Relaxed point defects in LuTc2SiC (Cmcm)

Each is one defect in a periodic cell, named by the atoms that it adds and removes. Nearby atoms may have rearranged, and its site needn't be the most stable one. Unless it was free, the lattice is the bulk crystal's, which may come from another functional.

Ga in place of one Si atom (C12GaLu12Si11Tc24), relaxed in r2SCAN:
60
Lattice="10.1443 0 0 -5.0722 5.7994 -7.4683 5.0722 5.7994 7.4683" pbc="T T T"
Lu 0.004 6.086 -5.599
Lu -3.369 6.293 -5.6
Lu 3.376 6.304 -5.6
Tc -1.881 3.877 -4.156
Tc 1.898 3.89 -4.157
Tc 5.069 4.073 -4.086
C -1.694 5.721 -3.737
C 1.702 5.732 -3.736
C 5.077 5.959 -3.711
Tc -1.551 7.594 -3.345
Tc 1.549 7.603 -3.339
Tc 5.085 7.802 -3.278
Si 1.849 2.778 -1.899
Si 8.314 2.767 -1.9
Si 5.066 2.996 -1.861
Lu 0.005 5.219 -1.88
Lu 3.388 5.464 -1.858
Lu 6.765 5.451 -1.859
Si -0.007 8.795 -1.873
Si 3.242 8.566 -1.828
Si 6.922 8.579 -1.833
Tc 3.524 1.793 -0.388
Tc 6.619 1.802 -0.393
Tc 0.013 2.006 -0.448
Tc 1.517 7.593 -0.383
Tc 8.621 7.585 -0.379
Tc 5.091 7.818 -0.371
C 0.005 0.162 -0.02
C 1.696 5.729 0.003
C 8.455 5.717 0.003
C 5.078 5.953 0.008
C 3.379 11.52 0.006
C 6.774 11.532 0.005
Tc 1.881 3.876 0.376
Tc 8.277 3.866 0.375
Tc 5.071 4.065 0.359
Tc 3.196 9.675 0.425
Tc 6.965 9.687 0.426
Tc 10.141 9.873 0.352
Si 3.548 2.886 1.866
Si 6.599 2.897 1.867
Ga 10.154 3.053 1.873
Lu 10.149 6.045 1.87
Lu 3.371 6.321 1.867
Lu 6.782 6.308 1.869
Si 1.49 8.676 1.866
Si 8.657 8.665 1.867
Si 5.082 8.919 1.875
Tc 8.273 3.866 3.363
Tc 12.031 3.879 3.36
Tc 5.07 4.064 3.376
C 8.455 5.717 3.734
C 11.841 5.729 3.734
C 5.077 5.95 3.73
Tc 8.619 7.586 4.114
Tc 11.667 7.595 4.119
Tc 5.087 7.813 4.111
Lu 10.149 5.219 5.613
Lu 6.765 5.451 5.598
Lu 13.532 5.465 5.597
